Relaxed structures: amorphous SiO2/HfO2 with an oxide layer of 75% Be and 25% Tl

Each slab has the added oxide between SiO2 below and HfO2 above. Learned potentials melted, quenched and relaxed it. DFT then relaxed only its middle, for up to 12 steps.

A slab (Be6Hf24O103Si24Tl2), relaxed in r2SCAN:
159
Lattice="10.5 0 0 0 10.5 0 0 0 28" pbc="T T F"
O 7.487 4.775 5.192
O 4.785 4.361 5.301
O 6.222 2.207 5.464
O 9.976 4.324 5.625
O 2.153 3.563 5.661
Si 6.265 3.812 5.75
O 9.567 6.902 5.657
O 1.538 8.068 5.877
O 0.274 1.742 5.951
Si 8.825 5.439 5.955
O 9.984 9.557 6.046
O 6.051 10.086 6.024
O 8.296 1.01 6.117
Si 0.625 3.317 6.195
Si 3.409 4.463 6.184
O 2.889 5.972 6.206
O 4.306 8.141 6.281
Si 6.728 1.001 6.448
Si 10.488 8.053 6.395
Si 9.77 0.587 6.538
Si 2.859 7.511 6.645
Si 5.507 8.925 7.027
O 6.395 3.799 7.37
O 8.242 5.737 7.441
O 6.797 7.999 7.465
O 0.604 3.731 7.749
O 3.838 4.085 7.718
O 0.049 7.833 8.047
O 9.853 0.628 8.145
O 6.477 1.127 8.076
O 2.609 7.785 8.229
Si 7.15 6.618 8.258
O 4.895 9.647 8.345
Si 5.287 4.387 8.38
O 5.663 5.964 8.446
Si 1.293 8.224 9.049
Si 5.645 0.274 9.219
Si 0.678 3.441 9.323
Si 0.292 0.635 9.447
O 1.177 9.797 9.446
O 1.292 1.924 9.468
O 7.809 6.7 9.735
O 5.518 3.719 9.811
O 9.714 3.368 10.018
O 4.607 1.195 10.067
O 1.427 4.614 10.141
O 6.435 9.766 10.247
O 1.56 7.522 10.478
O 9.756 0.825 10.695
O 4.35 7.902 10.695
O 7.578 2.411 10.972
Si 9.172 2.297 11.112
Si 6.383 3.486 11.165
O 3.139 3.242 11.266
Si 7.607 6.4 11.322
Si 5.665 8.731 11.271
Si 4.086 1.958 11.425
Si 2.922 7.474 11.384
Si 2.186 4.497 11.583
O 6.901 4.943 11.616
O 6.67 7.617 11.837
O 2.95 5.912 11.884
O 5.385 2.656 12.159
O 8.95 6.436 12.193
O 3.232 0.892 12.305
O 5.155 9.729 12.428
O 2.756 8.659 12.505
O 9.654 2.569 12.627
O 1.259 4.097 12.861
Si 3.655 9.96 12.976
Tl 0.223 9.696 13.148
Si 0.073 3.355 13.724
Hf 9.36 6.615 14.126
O 0.651 7.315 14.16
O 9.656 4.505 14.43
O 8.462 8.463 14.432
O 5.678 8.095 14.497
O 3.508 10.067 14.556
Be 7.096 7.719 14.795
O 0.564 2.375 14.92
Tl 4.038 2.844 15.268
O 7.617 6.368 15.381
Be 1.29 6.815 15.473
Be 8.962 9.313 15.63
O 10.266 10.073 15.583
Hf 4.344 8.611 15.686
O 2.774 7.187 15.883
Be 9.683 4.787 16
O 0.143 5.97 16.246
Hf 0.223 1.193 16.545
O 2.348 4.529 16.903
O 8.161 9.425 16.938
O 5.552 2.01 16.998
O 8.578 4.341 16.953
O 5.309 7.214 17.03
O 5.31 9.819 17.009
O 8.78 1.595 17.064
O 5.269 4.714 17.128
O 1.955 0.307 17.36
Hf 3.644 5.99 17.401
Hf 7.08 6.008 17.407
Hf 6.99 0.712 17.489
Be 10.374 6.282 17.869
O 8.88 6.735 17.901
Be 3.131 0.901 18.241
O 0.295 2.485 18.221
O 0.489 7.697 18.256
O 3.363 7.763 18.521
O 3.4 2.371 18.569
Hf 5.36 3.308 18.588
Hf 8.833 3.271 18.579
Hf 1.813 3.745 18.63
Hf 8.808 8.568 18.67
Hf 5.267 8.658 18.694
Hf 1.714 9.131 18.681
O 7.111 2.203 18.936
O 6.91 7.537 18.895
O 0.097 4.979 18.997
O 7.048 4.721 19.057
O 6.975 10.061 19.14
O 10.405 10.05 19.117
O 3.537 4.961 19.166
O 3.596 10.235 19.159
O 1.778 3.701 20.765
O 5.281 3.698 20.763
O 8.776 3.7 20.762
O 5.276 8.949 20.763
O 8.778 8.949 20.766
O 1.783 8.951 20.769
O 1.778 0.979 20.961
O 5.276 0.977 20.962
O 8.778 0.976 20.959
O 1.779 6.229 20.96
O 5.279 6.227 20.957
O 8.779 6.228 20.96
Hf 0.028 5.116 21.247
Hf 3.528 5.115 21.246
Hf 7.028 5.115 21.246
Hf 7.026 10.365 21.248
Hf 0.028 10.366 21.25
Hf 3.527 10.364 21.251
Hf 1.778 2.452 22.35
Hf 8.777 2.453 22.347
Hf 5.279 7.701 22.348
Hf 5.278 2.452 22.35
Hf 1.78 7.7 22.352
Hf 8.779 7.701 22.351
O 0.025 3.748 22.721
O 3.529 3.747 22.721
O 7.028 3.749 22.724
O 0.027 8.997 22.725
O 3.531 8.996 22.727
O 7.026 8.998 22.722
O 0.027 1.307 22.774
O 3.526 1.305 22.776
O 7.028 1.306 22.772
O 0.029 6.555 22.774
O 3.53 6.554 22.772
O 7.029 6.556 22.772

A slab (Be6Hf24O103Si24Tl2), relaxed in r2SCAN:
159
Lattice="10.5 0 0 0 10.5 0 0 0 28" pbc="T T F"
O 8.751 1.072 5.218
O 0.899 1.515 5.335
O 9.747 3.645 5.426
O 7.981 8.925 5.496
O 6.188 0.344 5.696
O 3.649 1.097 5.75
O 9.071 6.394 5.702
Si 9.928 2.061 5.806
Si 7.746 10.481 5.935
O 7.373 4.471 6.074
Si 8.949 4.845 6.207
Si 2.13 1.106 6.333
Si 8.864 7.868 6.377
Si 5.07 1.144 6.548
O 10.311 8.581 6.456
O 5.533 2.681 6.714
O 1.906 10.106 6.91
Si 6.373 3.944 7.225
O 9.815 1.931 7.435
O 8.029 0.079 7.541
O 2.064 2.247 7.467
O 5.334 5.141 7.566
Si 0.784 9.171 7.593
O 9.45 4.824 7.764
O 8.181 7.773 7.862
O 4.922 0.519 8.048
O 1.421 7.861 8.279
Si 9.256 0.728 8.374
O 7.304 3.575 8.519
O 10.433 10.126 8.605
O 3.167 4.187 8.715
Si 4.35 5.271 8.834
Si 2.384 2.801 8.93
O 3.718 6.763 8.914
O 6.042 8.856 9.037
Si 10.443 4.575 9.085
Si 7.576 8.483 9.144
O 0.828 3.256 9.291
O 0.996 5.769 9.386
Si 2.127 6.936 9.413
Si 5.263 10.273 9.431
O 8.912 1.303 9.793
O 6.367 0.723 10.119
O 2.917 1.891 10.082
Si 7.694 4.169 10.077
O 9.271 4.499 10.194
O 4.972 4.727 10.207
O 8.465 8.712 10.365
O 4.041 10.085 10.406
Si 7.641 1.383 10.786
O 7.112 5.529 10.839
Be 3.412 0.857 11.017
O 2.246 7.415 10.964
O 7.369 2.933 11.081
Tl 0.045 9.69 11.527
Si 5.587 5.431 11.555
O 4.761 6.823 11.659
O 8.156 0.508 12.024
Si 3.315 7.288 12.242
Tl 8.927 6.885 12.526
O 3.433 0.911 12.612
O 5.478 4.505 12.816
O 3.511 8.789 12.806
O 5.86 10.115 12.955
Si 4.265 10.124 13.216
Si 7.361 0.084 13.376
O 2.758 6.418 13.446
O 6.888 6.853 13.588
O 3.074 3.872 14.031
Be 4.737 3.918 14.003
O 8.196 9.405 14.086
O 7.479 1.367 14.286
O 5.099 2.383 14.452
Be 2.724 5.33 14.484
Hf 3.1 1.987 14.609
O 4.029 10.343 14.829
O 7.834 4.419 14.884
O 10.347 5.251 14.851
Be 9.343 4.102 14.972
O 1.228 1.463 15.175
Hf 6.724 6.051 15.268
Hf 6.799 2.75 15.457
O 9.365 2.662 15.481
O 5.284 4.584 15.521
O 8.94 7.229 15.96
Si 10.41 1.621 16.072
O 3.009 5.549 16.14
Si 10.247 6.226 16.134
Hf 8.26 9.156 16.058
O 6.392 7.979 16.287
O 9.793 0.088 16.439
O 1.039 7.182 16.379
O 6.585 0.081 16.453
O 3.359 2.817 16.462
Hf 4.868 9.427 16.471
Be 4.048 4.329 16.598
Si 2.417 6.736 17.128
O 3.397 8.076 17.176
O 3.512 0.246 17.406
O 10.194 5.209 17.4
O 7.018 5.672 17.361
O 6.688 2.578 17.474
O 0.15 2.065 17.654
O 8.161 9.272 18.121
Hf 3.313 2.243 18.345
O 4.352 4.144 18.299
Hf 6.791 0.533 18.462
Hf 6.903 7.494 18.486
O 5.425 9.302 18.5
Hf 10.351 0.09 18.564
O 1.099 9.02 18.562
Hf 6.61 4.364 18.715
O 2.296 6.204 18.664
Hf 10.35 3.93 18.808
Hf 2.954 9.506 18.833
O 1.942 3.627 19.037
O 8.46 3.744 19.126
Be 3.045 4.848 19.129
O 1.79 0.886 19.156
O 8.632 1.04 19.161
O 5.059 1.446 19.174
O 5.397 6.405 19.209
O 8.474 6.688 19.241
O 3.367 5.111 20.746
O 6.869 5.112 20.744
O 10.375 5.119 20.748
O 3.369 10.363 20.741
O 6.873 10.362 20.742
O 10.368 10.368 20.743
O 3.37 2.389 20.938
O 6.872 2.389 20.937
O 10.371 2.396 20.934
O 3.37 7.638 20.94
O 6.872 7.638 20.938
O 10.372 7.644 20.937
Hf 1.618 1.278 21.224
Hf 5.12 1.276 21.225
Hf 8.622 1.276 21.227
Hf 1.62 6.525 21.232
Hf 5.12 6.525 21.229
Hf 8.622 6.527 21.228
Hf 3.37 3.86 22.329
Hf 6.871 3.86 22.327
Hf 10.371 3.862 22.329
Hf 3.372 9.112 22.326
Hf 6.872 9.111 22.327
Hf 10.372 9.114 22.328
O 1.621 5.155 22.708
O 5.119 5.153 22.701
O 8.618 5.154 22.699
O 1.619 10.406 22.696
O 5.12 10.404 22.698
O 8.619 10.405 22.702
O 1.619 2.712 22.753
O 5.121 2.712 22.752
O 8.623 2.713 22.755
O 1.621 7.965 22.756
O 5.121 7.963 22.752
O 8.622 7.963 22.755

A slab (Be6Hf24O103Si24Tl2), relaxed in r2SCAN:
159
Lattice="10.5 0 0 0 10.5 0 0 0 29" pbc="T T F"
O 8.5 3.417 5.384
O 6.526 1.433 5.903
Si 7.221 2.867 6.304
O 3.839 0.305 6.472
O 5.876 3.805 6.517
Si 9.366 3.855 6.774
Si 5.399 0.698 6.869
O 9.153 5.465 6.926
O 0.466 3.497 6.994
O 6.089 9.77 7.137
O 1.533 9.385 7.324
Si 2.679 0.043 7.62
O 3.312 3.668 7.617
O 8.234 2.994 7.656
O 7.688 7.738 7.714
Si 4.943 3.433 7.828
O 1.906 1.447 7.852
Si 1.785 3.06 7.919
Si 8.811 6.591 8.047
O 5.182 1.82 8.059
O 10.291 7.312 8.239
Si 6.584 8.789 8.304
Si 1.046 8.331 8.502
O 2.461 7.602 8.946
O 5.242 8.067 8.927
O 5.672 4.279 9.007
O 3.459 9.999 8.966
O 8.081 5.749 9.245
O 1.367 3.552 9.415
O 7.314 9.8 9.353
Si 3.756 8.474 9.498
O 0.505 9.265 9.716
Si 6.985 4.716 9.831
O 7.791 3.454 10.363
Si 1.034 3.197 10.955
Si 7.588 9.525 10.953
O 3.909 8.696 11.09
O 10.037 2.687 11.165
O 6.244 5.32 11.23
O 7.137 8.026 11.284
Si 0.066 9.004 11.269
O 9.127 9.753 11.413
O 1.875 2.01 11.634
O 5.564 2.665 11.613
O 3.73 4.476 11.593
O 10.399 7.433 11.62
O 6.754 0.227 11.678
Si 8.727 3.449 11.684
O 1.141 4.694 11.708
Be 6.219 6.947 11.716
Be 10.139 5.983 11.875
O 2.571 6.833 11.973
Si 5.234 4.19 12.086
O 1.196 9.892 12.098
O 9.066 4.939 12.19
Si 2.553 5.291 12.349
Si 6.529 1.62 12.409
Si 3.74 7.857 12.491
Si 1.786 0.771 12.712
O 7.923 2.454 12.72
O 5.115 7.043 12.725
O 3.318 0.828 13.265
O 5.506 4.303 13.641
O 3.306 8.563 13.835
O 5.861 1.266 13.859
O 2.615 5.105 13.925
O 0.852 1.03 14.023
Si 4.355 1.111 14.479
Be 1.838 5.94 14.909
Tl 6.867 6.639 14.905
O 0.896 7.115 14.912
Be 4.846 4.011 14.998
Be 3.156 9.291 15.122
O 0.144 3.143 15.22
O 4.129 2.551 15.302
Si 0.566 1.577 15.503
Tl 7.646 2.756 15.499
O 4.214 10.39 15.517
O 5.434 4.826 16.149
O 1.887 9.2 16.137
O 1.664 5.057 16.212
Si 0.637 8.052 16.18
O 9.791 0.955 16.254
Si 0.225 4.341 16.259
O 9.382 5.208 16.277
O 9.664 8.685 16.427
O 1.866 1.575 16.518
Be 3.366 2.378 16.725
O 0.933 7.169 17.601
O 7.279 1.072 17.738
Hf 9.012 10.217 17.674
O 4.03 1.249 17.784
O 3.499 3.671 17.777
O 7.196 9.073 17.801
O 0.279 3.944 17.899
O 3.832 6.316 17.938
O 7.251 6.341 17.854
Hf 2.343 10.377 17.9
O 7.317 3.807 18.045
O 3.984 9.14 17.961
Hf 5.567 5.171 18.092
Hf 8.833 5.17 18.235
Hf 5.639 10.42 18.238
Hf 2.163 5.342 18.261
O 0.44 9.851 18.311
O 9.306 1.414 19.179
O 2.009 1.442 19.343
Hf 7.456 2.361 19.39
Hf 3.864 2.544 19.448
O 9.272 6.722 19.404
Hf 7.354 7.816 19.377
Hf 0.407 8.1 19.421
Hf 0.384 2.582 19.513
Hf 3.864 7.765 19.463
O 5.647 1.387 19.695
O 5.614 6.705 19.656
O 5.393 3.961 19.797
O 2.046 6.698 19.764
O 2.242 9.232 19.846
O 9.01 9.193 19.79
O 9.113 3.903 19.907
O 2.078 3.982 19.893
O 5.669 9.227 19.9
O 0.357 2.813 21.537
O 3.854 2.806 21.539
O 7.351 2.81 21.541
O 0.355 8.063 21.538
O 3.856 8.057 21.53
O 7.356 8.061 21.534
O 0.357 0.089 21.724
O 3.857 0.084 21.732
O 7.358 0.089 21.727
O 0.354 5.34 21.735
O 3.855 5.332 21.726
O 7.357 5.336 21.729
Hf 2.103 4.221 22.021
Hf 5.605 4.217 22.02
Hf 9.106 4.223 22.022
Hf 2.106 9.472 22.016
Hf 5.607 9.471 22.016
Hf 9.107 9.472 22.017
Hf 0.357 1.556 23.119
Hf 3.856 1.555 23.123
Hf 7.357 1.554 23.122
Hf 0.356 6.81 23.123
Hf 3.857 6.805 23.114
Hf 7.357 6.808 23.117
O 2.105 0.406 23.545
O 5.609 0.408 23.544
O 9.107 0.407 23.545
O 2.102 2.848 23.495
O 5.602 2.85 23.499
O 9.108 2.848 23.492
O 2.108 5.659 23.546
O 5.606 5.659 23.54
O 2.108 8.1 23.489
O 5.605 8.1 23.488
O 9.105 8.102 23.49
O 9.104 5.66 23.551

A slab (Be6Hf24O103Si24Tl2), relaxed in r2SCAN:
159
Lattice="10.5 0 0 0 10.5 0 0 0 28" pbc="T T F"
O 1.021 2.878 5.346
O 8.848 3.365 5.326
O 9.662 0.844 5.476
O 3.728 3.622 5.511
O 1.872 5.429 5.533
O 8.934 8.699 5.473
O 8.555 5.945 5.555
O 5.6 1.878 5.814
O 6.349 4.383 5.808
Si 10.038 2.383 5.866
Si 2.183 3.877 5.941
Si 7.954 4.515 6.072
O 3.03 7.819 6.16
Si 8.817 10.15 6.208
Si 5.149 3.364 6.259
Si 9.135 7.288 6.275
O 4.617 9.996 6.328
O 7.244 10.468 6.325
Si 1.817 6.752 6.488
O 0.26 7.228 6.452
Si 5.798 0.552 6.704
Si 4.233 8.568 6.995
O 5.679 7.827 7.19
O 10.024 2.492 7.494
O 2.139 3.711 7.562
O 8.223 7.359 7.634
O 8.171 4.303 7.687
O 9.385 9.998 7.709
O 4.959 3.397 7.887
O 2.187 6.271 7.999
O 5.723 0.973 8.287
Si 9.48 3.697 8.435
Si 6.803 7.678 8.359
O 0.044 4.913 8.538
O 3.749 8.803 8.509
O 1.15 9.013 8.507
Si 1.66 4.864 8.594
Si 10.202 9.527 8.991
Si 5.428 2.367 9.098
O 6.615 6.264 9.29
O 6.908 8.963 9.324
Si 2.483 9.288 9.364
O 6.628 3.326 9.636
O 10.277 0.505 9.74
O 2.425 0.355 9.845
O 9.241 3.11 9.861
O 9.372 8.539 10.011
O 2.433 4.955 10.071
Si 6.514 4.876 10.194
O 4.591 1.9 10.414
Si 7.897 9.059 10.633
O 5.011 4.871 10.781
O 2.127 8.768 10.905
O 8.274 0.027 11.215
Si 9.68 0.806 11.224
Si 9.074 3.709 11.347
O 7.773 4.734 11.297
Si 3.54 5.315 11.27
Si 1.961 10.365 11.374
Si 4.522 1.155 11.897
O 10.328 4.526 11.898
O 7.199 8.31 11.85
O 5.638 0.038 12.042
O 0.485 0.153 12.041
O 9.259 2.191 12.034
O 3.828 6.798 11.956
O 3.113 0.379 12.322
Be 5.977 9.114 12.421
Tl 10.089 6.936 12.501
O 3.023 4.557 12.584
O 4.387 2.365 12.979
O 1.544 2.654 13.097
Be 0.485 3.827 13.158
Si 3.047 3.181 13.447
Si 4.353 6.942 13.524
O 5.328 8.312 13.644
O 5.233 5.709 14.061
Tl 10.489 1.353 14.508
O 10.331 4.182 14.464
O 3.085 7.143 14.533
Be 6.507 8.41 14.73
O 3.121 3.412 15.031
Be 6.274 5.78 15.11
O 7.183 7.071 15.163
O 0.346 6.858 15.334
Be 0.102 5.23 15.489
O 6.979 9.635 15.485
Be 10.485 8.24 15.794
Hf 2.349 6.907 16.329
O 6.627 5.01 16.505
O 1.164 8.997 16.459
O 1.296 4.991 16.579
O 9.197 8.547 16.689
O 1.403 1.622 16.765
O 6.669 1.8 16.811
O 9.228 5.127 16.816
Hf 7.796 0.081 16.943
O 3.892 1.536 16.918
O 9.137 1.766 16.869
Hf 2.677 3.396 16.932
O 3.741 5.378 16.895
O 3.674 8.64 16.914
Hf 8.033 6.791 16.957
Hf 7.842 3.423 17.24
Hf 2.594 10.444 17.218
O 6.391 7.106 18.041
O 1.171 6.997 18.238
Hf 0.054 1.707 18.333
Hf 5.274 1.687 18.323
Hf 5.144 5.247 18.279
O 6.343 10.237 18.271
Hf 0.149 5.187 18.364
Hf 5.023 8.609 18.401
Hf 0.007 8.704 18.385
O 1.19 3.434 18.546
O 6.43 3.525 18.627
O 3.942 3.446 18.687
O 1.195 10.396 18.663
O 9.127 10.373 18.71
O 9.158 3.457 18.817
O 9.151 6.937 18.79
O 4.022 6.901 18.945
O 3.878 10.411 18.858
O 5.065 1.681 20.484
O 10.312 1.678 20.465
O 5.062 5.179 20.484
O 10.312 5.173 20.469
O 5.065 8.675 20.483
O 10.312 8.678 20.467
O 2.537 1.677 20.672
O 7.783 1.674 20.668
O 2.538 5.173 20.674
O 7.783 5.175 20.662
O 2.539 8.678 20.673
O 7.784 8.674 20.659
Hf 8.901 3.425 20.947
Hf 8.903 6.925 20.946
Hf 8.901 10.424 20.945
Hf 3.655 3.425 20.97
Hf 3.655 6.926 20.967
Hf 3.653 10.428 20.966
Hf 1.06 1.674 22.055
Hf 6.319 1.673 22.066
Hf 1.064 5.172 22.056
Hf 6.32 5.174 22.063
Hf 1.064 8.676 22.054
Hf 6.321 8.672 22.061
O 5.025 3.429 22.443
O 10.27 3.424 22.422
O 5.024 6.926 22.443
O 10.271 6.926 22.421
O 5.024 10.428 22.438
O 10.268 10.43 22.42
O 2.212 3.422 22.491
O 7.468 3.426 22.479
O 2.21 6.925 22.483
O 7.468 6.925 22.477
O 2.209 10.425 22.487
O 7.467 10.419 22.48

A slab (Be6Hf24O103Si24Tl2), relaxed in r2SCAN:
159
Lattice="10.5 0 0 0 10.5 0 0 0 28" pbc="T T F"
O 0.058 4.29 5.118
O 0.013 8.662 5.11
O 9.067 2.102 5.226
O 8.322 10.027 5.189
O 1.52 6.485 5.361
O 8.272 7.332 5.383
O 2.578 8.879 5.449
O 6.614 1.457 5.507
O 2.605 4.09 5.483
O 8.034 4.657 5.58
Si 9.26 3.594 5.787
Si 1.286 8.006 5.838
Si 9.034 8.709 5.759
Si 8.101 0.973 5.862
Si 1.323 4.971 5.857
O 4.821 10.1 5.873
O 4.25 2.17 5.967
O 4.728 7.453 6.004
O 4.949 4.838 6.305
Si 3.943 8.838 6.3
Si 5.319 1.043 6.363
Si 3.852 3.66 6.395
Si 8.076 6.075 6.387
Si 5.199 6.271 7.01
O 6.773 6.34 7.271
O 9.481 3.463 7.404
O 9.126 8.83 7.384
O 8.233 0.871 7.485
O 1.112 4.947 7.486
O 9.29 6.03 7.468
O 1.049 8.034 7.451
O 3.565 8.89 7.879
O 5.707 0.946 7.953
O 3.523 3.583 7.955
Si 10.117 4.784 8.108
Si 10.39 8.672 8.386
O 4.507 6.543 8.457
Si 7.152 0.854 8.704
O 1.491 1.993 8.732
O 0.272 10.154 8.889
Si 4.02 7.915 9.12
Si 2.705 3.029 9.223
Si 0.803 0.908 9.716
O 7.55 2.083 9.706
O 10.015 4.79 9.681
O 10.045 7.782 9.668
O 7.143 10.071 9.682
O 5.461 8.14 9.835
O 3.697 2.217 10.223
O 2.194 4.245 10.173
O 2.875 7.822 10.252
O 4.578 10.385 10.374
O 10.114 1.712 10.451
Si 5.903 9.492 10.561
O 1.925 0.386 10.779
Si 8.628 2.141 10.922
Si 3.474 0.837 11.037
Si 9.634 4.884 11.244
Si 9.895 7.762 11.271
O 8.6 3.666 11.508
O 9.053 6.377 11.592
Si 2.057 4.528 11.775
Si 2.473 7.566 11.831
O 9.123 9.065 11.807
O 0.856 7.709 11.941
O 8.268 1.087 12.086
O 0.474 4.721 12.11
O 2.797 5.96 12.116
O 6.218 9.118 12.065
Tl 5.778 6.462 12.211
O 3.773 0.796 12.629
O 2.538 3.298 12.675
O 3.225 8.5 12.873
Si 8.86 10.279 12.856
Be 6.254 9.599 13.483
Be 3.58 9.768 13.777
O 7.678 9.939 13.935
O 10.035 10.479 13.924
Hf 3.356 2.158 14.094
O 4.644 3.76 14.334
O 5.094 9.789 14.457
O 2.628 0.057 14.836
O 9.042 3.242 14.789
Be 5.816 4.773 14.824
O 5.944 6.277 14.96
Tl 0.973 6.881 15.156
Be 7.704 2.841 15.38
O 2.025 2.666 15.473
Hf 8.982 10.214 15.713
Be 5.071 3.236 15.776
O 6.545 3.758 15.789
O 4.671 1.703 15.903
O 7.582 1.336 16.026
Hf 10.498 3.033 15.997
O 7.313 8.929 16.148
Be 2.399 3.982 16.213
O 0.048 1.021 16.342
Hf 5.855 10.405 16.262
O 1.104 4.741 16.427
O 10.272 8.873 16.525
Hf 1.638 10.188 16.542
Hf 6.289 7.204 16.648
O 3.847 3.924 16.834
O 2.363 8.317 16.87
O 5.111 8.912 17.355
O 7.782 6.328 17.542
O 9.363 3.294 17.634
O 2.972 0.398 17.848
O 4.72 6.493 17.837
Hf 4.05 2.037 17.903
O 8.62 10.383 17.884
O 5.912 1.022 18.083
Hf 7.908 1.79 18.178
Hf 3.511 8.147 18.397
Hf 8.986 5.193 18.636
Hf 9.756 8.767 18.562
Hf 3.76 4.915 18.727
O 10.216 6.841 18.858
O 0.86 9.761 18.87
O 5.051 3.311 19.018
O 2.397 3.375 18.968
O 7.569 3.603 19.23
O 2.58 6.487 19.377
O 8.058 1.051 20.043
O 0.237 1.519 20.246
O 3.235 9.177 20.162
O 10.418 4.71 20.27
O 8.195 5.837 20.381
O 8.367 8.668 20.437
O 4.778 5.051 20.498
O 5.683 8.426 20.579
Hf 1.286 3.22 20.743
Hf 6.27 3.533 20.764
Hf 6.712 10.271 20.846
Hf 1.572 10.375 20.779
O 5.575 1.611 20.919
Hf 1.178 6.482 21.001
O 0.72 8.451 21.115
O 2.599 1.771 21.27
Hf 6.85 6.955 21.526
Hf 9.27 1.456 21.689
O 2.214 4.677 21.749
O 7.903 2.951 21.811
Hf 9.058 4.764 21.906
Hf 4.058 8.591 21.982
Hf 9.443 8.735 22.148
O 6.78 5.027 22.213
O 2.761 7.005 22.208
O 0.09 0.007 22.299
O 10.366 3.145 22.332
Hf 4.068 5.264 22.313
Hf 4.185 1.362 22.352
O 10.141 6.424 22.392
O 8.092 10.413 22.355
O 2.863 10.153 22.512
O 5.376 10.172 22.472
O 5.146 6.977 22.745
O 4.515 3.312 22.827
O 7.909 7.713 22.919

A slab (Be6Hf24O103Si24Tl2), relaxed in r2SCAN:
159
Lattice="10.5 0 0 0 10.5 0 0 0 28" pbc="T T F"
O 4.976 3.59 5.367
O 7.311 4.863 5.418
O 5.118 6.359 5.427
O 6.064 8.851 5.479
O 5.819 0.955 5.568
O 8.28 0.032 5.699
O 0.345 1.408 5.745
O 8.697 2.614 5.673
O 3.318 1.573 5.845
Si 5.746 4.946 5.883
Si 4.845 2.131 6.119
O 3.46 8.271 6.082
Si 6.719 10.214 6.104
Si 9.296 1.217 6.249
Si 8.514 4.124 6.231
O 9.864 5.05 6.176
Si 5.002 7.804 6.157
Si 1.825 1.175 6.423
O 1.703 10.051 6.429
O 1.164 7.209 6.634
Si 2.095 8.552 6.909
Si 0.31 5.913 7.208
O 5.679 4.941 7.516
O 5.481 2.404 7.629
O 1.847 2.175 7.711
O 7.958 3.794 7.727
O 6.62 9.999 7.741
O 5.318 7.782 7.757
O 9.252 0.925 7.878
O 1.253 4.799 7.94
Si 6.4 3.652 8.2
O 9.771 6.56 8.233
O 2.117 8.838 8.507
Si 1.799 3.466 8.689
Si 5.643 9.071 8.69
Si 8.312 10.404 8.772
O 8.858 8.914 8.907
O 4.357 10.012 9.008
O 3.205 3.82 9.351
Si 9.495 7.507 9.478
Si 2.841 9.768 9.625
O 6.372 3.639 9.77
O 0.808 2.931 9.888
O 6.411 8.693 10.006
O 7.528 0.362 10.055
O 2.031 0.577 10.099
O 8.335 6.703 10.231
O 2.558 6.258 10.255
Be 3.316 4.93 10.406
O 0.324 7.838 10.371
Tl 4.898 2.197 10.757
Si 1.116 1.724 10.933
Si 1.797 7.396 11.028
O 2.877 8.809 11.001
O 10.167 1.02 11.299
Si 6.897 9.749 11.357
Si 7.531 6.791 11.617
O 4.061 4.542 11.718
O 5.977 6.361 11.748
O 5.388 9.901 11.909
O 7.663 8.363 12.069
Be 4.004 9.444 12.224
O 1.845 2.227 12.255
O 8.584 2.943 12.264
O 7.793 0.296 12.388
Si 8.996 1.374 12.4
Si 5.252 5.145 12.549
O 8.345 5.727 12.566
O 1.473 7.14 12.559
O 6.387 4.094 13.103
Si 8.024 4.212 13.106
Tl 9.861 8.794 13.237
Be 2.256 2.768 13.592
O 3.474 9.516 13.641
O 9.665 1.138 13.871
O 4.621 5.695 13.972
Be 1.474 6.914 14.027
O 3.381 2.243 14.582
O 8.744 4.165 14.562
O 1.386 3.656 14.671
Be 4.826 1.848 14.839
O 5.432 0.39 14.889
O 0.262 6.535 14.896
Si 4.43 9.613 14.895
Si 4.075 6.77 14.989
O 2.607 7.299 14.95
O 5.156 8.053 15.066
Hf 10.347 4.636 15.554
O 1.376 0.563 15.7
Hf 9.927 0.724 15.728
O 5.669 2.574 15.945
Hf 2.052 2.318 16.218
O 8.127 1.419 16.443
O 4.217 6.104 16.508
O 9.711 9.274 16.459
O 3.971 9.698 16.483
O 10.422 2.694 16.632
O 6.647 5.921 16.796
O 9.337 6.02 16.804
O 6.856 9.462 16.835
Hf 0.308 7.457 16.899
Hf 6.188 0.856 17.015
Hf 5.416 4.248 17.032
Hf 5.892 7.738 17.189
O 1.416 5.636 17.28
O 3.534 3.062 17.368
O 2.013 8.094 17.903
O 7.136 3.784 18.023
O 2.163 1.117 18.16
Hf 8.784 2.4 18.204
Hf 3.025 6.228 18.234
Hf 8.497 9.52 18.226
Hf 3.016 9.865 18.222
Hf 8.136 5.677 18.289
O 7.358 7.675 18.516
O 9.834 0.679 18.616
O 4.612 0.843 18.594
Be 3.391 2.064 18.614
O 4.486 7.848 18.617
O 7.3 0.805 18.657
O 9.593 4.249 18.736
O 4.577 4.794 18.721
O 9.892 7.886 18.663
O 3.38 2.563 20.312
O 8.631 2.558 20.311
O 3.383 6.056 20.307
O 8.63 6.06 20.307
O 3.38 9.572 20.304
O 8.629 9.571 20.303
O 0.656 2.561 20.51
O 5.906 2.557 20.501
O 0.653 6.058 20.504
O 5.904 6.054 20.507
O 0.653 9.562 20.5
O 5.903 9.557 20.504
Hf 4.787 0.808 20.793
Hf 10.037 0.811 20.795
Hf 4.787 4.304 20.798
Hf 10.039 4.307 20.798
Hf 4.793 7.806 20.794
Hf 10.04 7.811 20.791
Hf 2.124 2.559 21.898
Hf 7.371 2.555 21.893
Hf 2.125 6.058 21.889
Hf 7.375 6.054 21.892
Hf 2.124 9.562 21.888
Hf 7.376 9.559 21.889
O 0.971 0.808 22.322
O 3.413 0.811 22.266
O 6.22 0.808 22.318
O 8.662 0.807 22.268
O 0.975 4.312 22.324
O 3.415 4.309 22.27
O 6.223 4.303 22.323
O 8.663 4.31 22.267
O 0.978 7.81 22.312
O 3.417 7.811 22.259
O 6.228 7.806 22.319
O 8.667 7.812 22.26
